Relaxed structures from a DFT study of Rh(MeCp)(chd) adsorbed on Rh(211)

They can include metastable forms and reference structures, such as a clean host or a free molecule. Learned potentials proposed many of the starting structures, and made any amorphous part.

A slab (C12H15Rh121), relaxed in rev-vdW-DF2 with the first 60 atoms held:
148
Lattice="13.4753 0 0 -2.6951 13.2031 0 0 0 27.5" pbc="T T F"
Rh 6.738 0 6
Rh -0.27 1.32 6
Rh 6.199 2.641 6
Rh -0.808 3.961 6
Rh 5.66 5.281 6
Rh -1.347 6.601 6
Rh 5.121 7.922 6
Rh -1.887 9.242 6
Rh 4.582 10.562 6
Rh -2.426 11.883 6
Rh 2.156 0.44 6.778
Rh 8.624 1.76 6.778
Rh 1.617 3.081 6.778
Rh 8.085 4.401 6.778
Rh 1.078 5.721 6.778
Rh 7.546 7.042 6.778
Rh 0.539 8.362 6.778
Rh 7.007 9.682 6.778
Rh 0 11.002 6.778
Rh 6.468 12.323 6.778
Rh 11.05 0.88 7.556
Rh 4.043 2.2 7.556
Rh 10.511 3.521 7.556
Rh 3.504 4.841 7.556
Rh 9.972 6.161 7.556
Rh 2.965 7.482 7.556
Rh 9.433 8.802 7.556
Rh 2.426 10.122 7.556
Rh 8.894 11.443 7.556
Rh 1.887 12.763 7.556
Rh 0 0 8.334
Rh 6.468 1.32 8.334
Rh -0.539 2.641 8.334
Rh 5.929 3.961 8.334
Rh -1.078 5.281 8.334
Rh 5.39 6.601 8.334
Rh -1.617 7.922 8.334
Rh 4.851 9.242 8.334
Rh -2.156 10.562 8.334
Rh 4.312 11.883 8.334
Rh 8.894 0.44 9.112
Rh 1.887 1.76 9.112
Rh 8.355 3.081 9.112
Rh 1.347 4.401 9.112
Rh 7.816 5.721 9.112
Rh 0.808 7.042 9.112
Rh 7.277 8.362 9.112
Rh 0.27 9.682 9.112
Rh 6.738 11.002 9.112
Rh -0.269 12.323 9.112
Rh 4.312 0.88 9.89
Rh 10.78 2.2 9.89
Rh 3.773 3.521 9.89
Rh 10.241 4.841 9.89
Rh 3.234 6.161 9.89
Rh 9.702 7.482 9.89
Rh 2.695 8.802 9.89
Rh 9.163 10.122 9.89
Rh 2.156 11.443 9.89
Rh 8.624 12.763 9.89
Rh 13.186 1.317 10.65
Rh 6.179 2.634 10.643
Rh 5.639 5.268 10.641
Rh 11.576 9.242 10.649
Rh 11.042 11.879 10.644
Rh 12.649 3.961 10.651
Rh 12.108 6.602 10.653
Rh 5.095 7.92 10.655
Rh 4.562 10.566 10.672
Rh 4.021 13.193 10.665
Rh 2.122 0.434 11.392
Rh 8.592 1.75 11.386
Rh 1.582 3.081 11.393
Rh 8.051 4.394 11.387
Rh 1.046 5.724 11.399
Rh 7.504 7.042 11.399
Rh 0.511 8.357 11.401
Rh 6.965 9.682 11.416
Rh -0.027 10.993 11.402
Rh 6.43 12.31 11.412
Rh 11.042 0.878 12.17
Rh 4.036 2.203 12.169
Rh 10.511 3.527 12.171
Rh 3.494 4.853 12.175
Rh 9.967 6.162 12.168
Rh 2.958 7.491 12.187
Rh 9.413 8.803 12.172
Rh 2.44 10.103 12.191
Rh 8.877 11.437 12.174
Rh 1.886 12.767 12.175
Rh 13.456 0.002 13.026
Rh 6.463 1.341 13.016
Rh 12.928 2.643 13.029
Rh 5.925 3.961 13.028
Rh -1.077 5.289 13.033
Rh 5.4 6.58 13.007
Rh 11.856 7.92 13.039
Rh 11.295 10.565 13.028
Rh 4.863 9.223 13.059
Rh 4.299 11.915 13.208
Rh 8.914 0.48 13.689
Rh 1.849 1.763 13.685
Rh 8.346 3.089 13.691
Rh 1.327 4.405 13.693
Rh 7.821 5.708 13.685
Rh 0.805 7.06 13.711
Rh 7.27 8.357 13.746
Rh 0.224 9.66 13.701
Rh -0.324 12.33 13.69
Rh 6.704 10.977 13.798
Rh 4.222 0.898 14.398
Rh 10.741 2.209 14.413
Rh 3.693 3.498 14.399
Rh 10.197 4.832 14.411
Rh 3.17 6.146 14.413
Rh 9.666 7.466 14.405
Rh 9.129 10.111 14.418
Rh 2 11.425 14.386
Rh 8.593 12.763 14.412
Rh 2.724 8.847 14.549
Rh 5.135 7.798 15.406
C 4.564 12.029 15.383
C 5.62 11.017 15.623
H 4.81 13.082 15.608
H 6.771 5.463 15.784
C 3.28 11.534 15.967
C 4.939 9.809 16.195
C 3.475 10.077 16.197
H 6.492 11.361 16.207
H 4.291 5.169 16.319
C 6.242 6.205 16.402
H 7.88 7.585 16.55
H 5.196 0.215 16.737
C 4.844 6.055 16.678
C 6.862 7.374 16.898
H 2.881 9.628 17.007
C 2.622 12.364 17.054
H 5.339 9.59 17.187
H 1.635 11.97 17.336
C 4.242 7.112 17.407
H 3.15 7.116 17.473
H 3.262 12.363 17.958
C 6.489 7.919 18.252
H 6.8 8.973 18.333
C 4.984 7.753 18.553
H 4.519 8.718 18.811
H 7.096 7.379 19.001
H 4.836 7.112 19.442

A slab (C12H15Rh121), relaxed in rev-vdW-DF2 with the first 60 atoms held:
148
Lattice="13.4753 0 0 -2.6951 13.2031 0 0 0 27.5" pbc="T T F"
Rh 6.738 0 6
Rh -0.27 1.32 6
Rh 6.199 2.641 6
Rh -0.808 3.961 6
Rh 5.66 5.281 6
Rh -1.347 6.601 6
Rh 5.121 7.922 6
Rh -1.887 9.242 6
Rh 4.582 10.562 6
Rh -2.426 11.883 6
Rh 2.156 0.44 6.778
Rh 8.624 1.76 6.778
Rh 1.617 3.081 6.778
Rh 8.085 4.401 6.778
Rh 1.078 5.721 6.778
Rh 7.546 7.042 6.778
Rh 0.539 8.362 6.778
Rh 7.007 9.682 6.778
Rh 0 11.002 6.778
Rh 6.468 12.323 6.778
Rh 11.05 0.88 7.556
Rh 4.043 2.2 7.556
Rh 10.511 3.521 7.556
Rh 3.504 4.841 7.556
Rh 9.972 6.161 7.556
Rh 2.965 7.482 7.556
Rh 9.433 8.802 7.556
Rh 2.426 10.122 7.556
Rh 8.894 11.443 7.556
Rh 1.887 12.763 7.556
Rh 0 0 8.334
Rh 6.468 1.32 8.334
Rh -0.539 2.641 8.334
Rh 5.929 3.961 8.334
Rh -1.078 5.281 8.334
Rh 5.39 6.601 8.334
Rh -1.617 7.922 8.334
Rh 4.851 9.242 8.334
Rh -2.156 10.562 8.334
Rh 4.312 11.883 8.334
Rh 8.894 0.44 9.112
Rh 1.887 1.76 9.112
Rh 8.355 3.081 9.112
Rh 1.347 4.401 9.112
Rh 7.816 5.721 9.112
Rh 0.808 7.042 9.112
Rh 7.277 8.362 9.112
Rh 0.27 9.682 9.112
Rh 6.738 11.002 9.112
Rh -0.269 12.323 9.112
Rh 4.312 0.88 9.89
Rh 10.78 2.2 9.89
Rh 3.773 3.521 9.89
Rh 10.241 4.841 9.89
Rh 3.234 6.161 9.89
Rh 9.702 7.482 9.89
Rh 2.695 8.802 9.89
Rh 9.163 10.122 9.89
Rh 2.156 11.443 9.89
Rh 8.624 12.763 9.89
Rh 13.187 1.312 10.647
Rh 12.65 3.959 10.65
Rh 5.637 5.28 10.649
Rh 12.11 6.601 10.649
Rh 6.173 2.634 10.658
Rh 5.095 7.922 10.653
Rh 11.572 9.24 10.653
Rh 4.558 10.559 10.655
Rh 11.033 11.877 10.652
Rh 4.02 13.196 10.654
Rh 2.125 0.442 11.402
Rh 8.589 1.751 11.392
Rh 1.593 3.069 11.396
Rh 8.056 4.395 11.388
Rh 1.052 5.716 11.407
Rh 7.52 7.039 11.383
Rh 0.512 8.346 11.404
Rh 6.974 9.677 11.394
Rh -0.029 10.996 11.396
Rh 6.434 12.314 11.394
Rh 11.046 0.88 12.175
Rh 4.032 2.222 12.218
Rh 10.509 3.52 12.173
Rh 3.511 4.844 12.197
Rh 9.979 6.161 12.172
Rh 2.968 7.463 12.213
Rh 9.435 8.802 12.177
Rh 2.424 10.114 12.181
Rh 8.894 11.444 12.178
Rh 1.878 12.775 12.187
Rh 6.471 1.323 13.04
Rh 12.932 2.629 13.011
Rh 5.938 3.964 12.997
Rh 12.395 5.286 13.025
Rh 5.406 6.61 13.003
Rh 11.853 7.927 13.034
Rh 4.853 9.246 13.043
Rh -2.155 10.564 13.039
Rh 4.309 11.885 13.038
Rh 10.77 13.193 13.035
Rh 8.879 0.437 13.694
Rh 1.872 1.753 13.698
Rh 8.349 3.078 13.69
Rh 1.314 4.384 13.662
Rh 7.821 5.729 13.682
Rh 0.792 7.04 13.715
Rh 7.272 8.362 13.693
Rh 0.255 9.679 13.698
Rh 6.727 11.001 13.695
Rh -0.287 12.318 13.696
Rh 4.253 0.846 14.425
Rh 10.72 2.186 14.412
Rh 10.183 4.829 14.412
Rh 9.65 7.47 14.415
Rh 2.629 8.804 14.421
Rh 9.108 10.111 14.415
Rh 2.096 11.426 14.412
Rh 8.563 12.754 14.415
Rh 3.218 6.155 14.498
Rh 3.764 3.488 14.587
H 6.236 4.419 15.521
H -0.602 3.074 15.609
C 5.208 4.546 15.877
H -0.865 5.588 16.009
C 4.605 5.878 16.082
H 5.222 6.783 16.054
Rh 1.781 4.536 16.207
H 5.873 1.905 16.448
C -0.122 3.564 16.467
C 4.531 3.581 16.692
C -0.282 4.97 16.7
H 1.091 1.884 17.051
C 5.103 2.27 17.145
C 3.566 5.693 17.094
H 4.321 1.497 17.244
C 0.786 2.898 17.332
C 3.523 4.309 17.473
C 0.505 5.509 17.749
H 3.168 6.514 17.688
H 0.577 6.6 17.805
H 5.575 2.382 18.14
H 3.193 3.948 18.446
C 0.779 3.231 18.807
C 0.719 4.755 19.039
H -0.098 2.734 19.261
H 1.655 2.788 19.304
H 1.643 5.114 19.522
H -0.095 5.013 19.74

A slab (C12H15Rh121), relaxed in rev-vdW-DF2 with the first 60 atoms held:
148
Lattice="13.4753 0 0 -2.6951 13.2031 0 0 0 27.5" pbc="T T F"
Rh 6.738 0 6
Rh -0.27 1.32 6
Rh 6.199 2.641 6
Rh -0.808 3.961 6
Rh 5.66 5.281 6
Rh -1.347 6.601 6
Rh 5.121 7.922 6
Rh -1.887 9.242 6
Rh 4.582 10.562 6
Rh -2.426 11.883 6
Rh 2.156 0.44 6.778
Rh 8.624 1.76 6.778
Rh 1.617 3.081 6.778
Rh 8.085 4.401 6.778
Rh 1.078 5.721 6.778
Rh 7.546 7.042 6.778
Rh 0.539 8.362 6.778
Rh 7.007 9.682 6.778
Rh 0 11.002 6.778
Rh 6.468 12.323 6.778
Rh 11.05 0.88 7.556
Rh 4.043 2.2 7.556
Rh 10.511 3.521 7.556
Rh 3.504 4.841 7.556
Rh 9.972 6.161 7.556
Rh 2.965 7.482 7.556
Rh 9.433 8.802 7.556
Rh 2.426 10.122 7.556
Rh 8.894 11.443 7.556
Rh 1.887 12.763 7.556
Rh 0 0 8.334
Rh 6.468 1.32 8.334
Rh -0.539 2.641 8.334
Rh 5.929 3.961 8.334
Rh -1.078 5.281 8.334
Rh 5.39 6.601 8.334
Rh -1.617 7.922 8.334
Rh 4.851 9.242 8.334
Rh -2.156 10.562 8.334
Rh 4.312 11.883 8.334
Rh 8.894 0.44 9.112
Rh 1.887 1.76 9.112
Rh 8.355 3.081 9.112
Rh 1.347 4.401 9.112
Rh 7.816 5.721 9.112
Rh 0.808 7.042 9.112
Rh 7.277 8.362 9.112
Rh 0.27 9.682 9.112
Rh 6.738 11.002 9.112
Rh -0.269 12.323 9.112
Rh 4.312 0.88 9.89
Rh 10.78 2.2 9.89
Rh 3.773 3.521 9.89
Rh 10.241 4.841 9.89
Rh 3.234 6.161 9.89
Rh 9.702 7.482 9.89
Rh 2.695 8.802 9.89
Rh 9.163 10.122 9.89
Rh 2.156 11.443 9.89
Rh 8.624 12.763 9.89
Rh 5.112 7.914 10.646
Rh 11.565 9.246 10.641
Rh 4.563 10.555 10.649
Rh 11.03 11.882 10.642
Rh 4.025 13.201 10.65
Rh 13.182 1.324 10.666
Rh 6.178 2.639 10.655
Rh 12.649 3.95 10.67
Rh 5.648 5.279 10.651
Rh 12.105 6.592 10.654
Rh 2.121 0.438 11.385
Rh 8.595 1.758 11.4
Rh 1.573 3.08 11.414
Rh 8.058 4.394 11.401
Rh 1.04 5.709 11.415
Rh 7.518 7.027 11.401
Rh 0.503 8.344 11.398
Rh 6.975 9.667 11.394
Rh -0.032 10.995 11.387
Rh 6.434 12.314 11.391
Rh 11.051 0.873 12.172
Rh 4.034 2.205 12.173
Rh 10.517 3.543 12.194
Rh 3.475 4.838 12.177
Rh 9.969 6.152 12.19
Rh 2.957 7.471 12.174
Rh 9.429 8.787 12.175
Rh 2.421 10.119 12.166
Rh 8.89 11.437 12.166
Rh 1.886 12.764 12.171
Rh 6.461 1.318 13.026
Rh 5.922 3.973 13.039
Rh 5.385 6.599 13.034
Rh -1.614 7.948 13.002
Rh 4.839 9.238 13.028
Rh 11.314 10.564 13.026
Rh 4.299 11.872 13.027
Rh 10.781 13.186 13.015
Rh -1.07 5.304 13.055
Rh -0.534 2.618 13.219
Rh 8.85 0.411 13.691
Rh 1.915 1.729 13.683
Rh 8.309 3.09 13.701
Rh 7.818 5.705 13.711
Rh 0.802 7.041 13.746
Rh 7.258 8.351 13.693
Rh 0.267 9.697 13.683
Rh 6.705 10.987 13.685
Rh -0.277 12.314 13.691
Rh 1.308 4.413 13.814
Rh 4.276 0.857 14.412
Rh 10.634 2.154 14.384
Rh 3.749 3.507 14.417
Rh 3.207 6.17 14.416
Rh 9.64 7.468 14.416
Rh 2.65 8.803 14.406
Rh 9.079 10.117 14.398
Rh 2.105 11.432 14.41
Rh 8.546 12.716 14.396
Rh 10.307 4.809 14.553
C -0.184 2.646 15.384
Rh -1.364 6.734 15.403
H 0.42 1.75 15.614
C 0.44 3.97 15.707
H -0.871 9.541 15.754
C 11.9 2.632 15.907
C 11.534 4.032 16.201
C -0.696 4.837 16.213
H 10.221 8.784 16.288
H 2.397 3.224 16.385
C -1.045 8.652 16.378
H 11.614 1.842 16.625
H 1.018 8.086 16.557
C 1.589 3.911 16.713
C 11.094 8.207 16.651
H 2.03 4.907 16.88
C 0.001 7.856 16.897
H 10.803 4.208 17.003
H -0.444 5.223 17.203
C 10.982 7.009 17.399
H 9.99 6.55 17.462
H 1.223 3.526 17.688
C -0.126 7.236 18.265
H 0.606 6.423 18.385
C 11.915 6.744 18.552
H 11.904 5.672 18.807
H 0.174 8.004 19.002
H 11.499 7.256 19.439

A slab (C12H15Rh121), relaxed in rev-vdW-DF2 with the first 60 atoms held:
148
Lattice="13.4753 0 0 -2.6951 13.2031 0 0 0 27.5" pbc="T T F"
Rh 6.738 0 6
Rh -0.27 1.32 6
Rh 6.199 2.641 6
Rh -0.808 3.961 6
Rh 5.66 5.281 6
Rh -1.347 6.601 6
Rh 5.121 7.922 6
Rh -1.887 9.242 6
Rh 4.582 10.562 6
Rh -2.426 11.883 6
Rh 2.156 0.44 6.778
Rh 8.624 1.76 6.778
Rh 1.617 3.081 6.778
Rh 8.085 4.401 6.778
Rh 1.078 5.721 6.778
Rh 7.546 7.042 6.778
Rh 0.539 8.362 6.778
Rh 7.007 9.682 6.778
Rh 0 11.002 6.778
Rh 6.468 12.323 6.778
Rh 11.05 0.88 7.556
Rh 4.043 2.2 7.556
Rh 10.511 3.521 7.556
Rh 3.504 4.841 7.556
Rh 9.972 6.161 7.556
Rh 2.965 7.482 7.556
Rh 9.433 8.802 7.556
Rh 2.426 10.122 7.556
Rh 8.894 11.443 7.556
Rh 1.887 12.763 7.556
Rh 0 0 8.334
Rh 6.468 1.32 8.334
Rh -0.539 2.641 8.334
Rh 5.929 3.961 8.334
Rh -1.078 5.281 8.334
Rh 5.39 6.601 8.334
Rh -1.617 7.922 8.334
Rh 4.851 9.242 8.334
Rh -2.156 10.562 8.334
Rh 4.312 11.883 8.334
Rh 8.894 0.44 9.112
Rh 1.887 1.76 9.112
Rh 8.355 3.081 9.112
Rh 1.347 4.401 9.112
Rh 7.816 5.721 9.112
Rh 0.808 7.042 9.112
Rh 7.277 8.362 9.112
Rh 0.27 9.682 9.112
Rh 6.738 11.002 9.112
Rh -0.269 12.323 9.112
Rh 4.312 0.88 9.89
Rh 10.78 2.2 9.89
Rh 3.773 3.521 9.89
Rh 10.241 4.841 9.89
Rh 3.234 6.161 9.89
Rh 9.702 7.482 9.89
Rh 2.695 8.802 9.89
Rh 9.163 10.122 9.89
Rh 2.156 11.443 9.89
Rh 8.624 12.763 9.89
Rh 5.104 7.914 10.648
Rh 6.719 -0.001 10.653
Rh 13.181 1.314 10.655
Rh 6.185 2.636 10.656
Rh 12.639 3.958 10.656
Rh 5.644 5.275 10.652
Rh 12.102 6.6 10.653
Rh 11.563 9.238 10.66
Rh 4.561 10.56 10.651
Rh 11.029 11.875 10.655
Rh 2.134 0.435 11.382
Rh 8.603 1.75 11.41
Rh 1.589 3.075 11.39
Rh 8.06 4.385 11.405
Rh 1.045 5.714 11.391
Rh 7.518 7.037 11.393
Rh 0.502 8.353 11.394
Rh 6.98 9.68 11.388
Rh -0.039 10.994 11.395
Rh 6.438 12.326 11.411
Rh 11.043 0.887 12.207
Rh 4.055 2.2 12.177
Rh 10.512 3.504 12.209
Rh 3.507 4.841 12.176
Rh 9.967 6.155 12.188
Rh 2.962 7.484 12.175
Rh 9.425 8.829 12.197
Rh 2.415 10.122 12.172
Rh 8.891 11.474 12.211
Rh 1.882 12.763 12.174
Rh 0.028 0.007 13.001
Rh 6.481 1.323 13.049
Rh -0.515 2.651 13.002
Rh 5.926 3.967 13.034
Rh -1.07 5.286 13.032
Rh 5.388 6.596 13.04
Rh 11.852 7.923 13.04
Rh 4.835 9.224 13.019
Rh 4.291 11.882 13.026
Rh 11.307 10.565 13.052
Rh 6.674 10.972 13.637
Rh 1.903 1.759 13.684
Rh 8.36 3.063 13.702
Rh 1.351 4.406 13.692
Rh 7.796 5.72 13.694
Rh 0.795 7.039 13.694
Rh 7.251 8.357 13.686
Rh 0.248 9.68 13.695
Rh -0.28 12.325 13.693
Rh 8.868 0.397 13.755
Rh 4.266 0.864 14.416
Rh 3.724 3.511 14.417
Rh 10.174 4.876 14.417
Rh 3.178 6.155 14.415
Rh 9.624 7.492 14.413
Rh 2.629 8.791 14.41
Rh 2.088 11.428 14.412
Rh 9.042 10.12 14.462
Rh 8.698 12.824 14.516
Rh 10.762 2.248 14.556
H 0.069 2.473 15.783
C 12.588 1.985 15.98
H 4.153 11.073 15.965
Rh 6.903 11.744 16.038
C 12.436 0.539 16.134
H 5.792 9.151 16.272
H 10.599 13.098 16.346
C 11.438 2.664 16.518
H 12.124 4.708 16.463
C 11.085 0.305 16.646
C 10.439 1.644 16.686
C 4.964 11.14 16.702
H 10.386 4.52 16.892
C 5.884 10.061 16.871
C 11.397 4.08 17.003
H 7.439 0.046 17.078
H 9.45 1.822 17.107
C 5.3 12.352 17.372
H 8.28 12.816 17.496
H 7.833 9.621 17.69
C 7.007 10.338 17.706
H 11.645 4.129 18.079
C 5.863 12.327 18.775
H 9.066 0.079 18.982
C 6.83 11.138 18.978
H 7.813 11.49 19.331
H 5.023 12.276 19.491
H 6.457 10.463 19.77
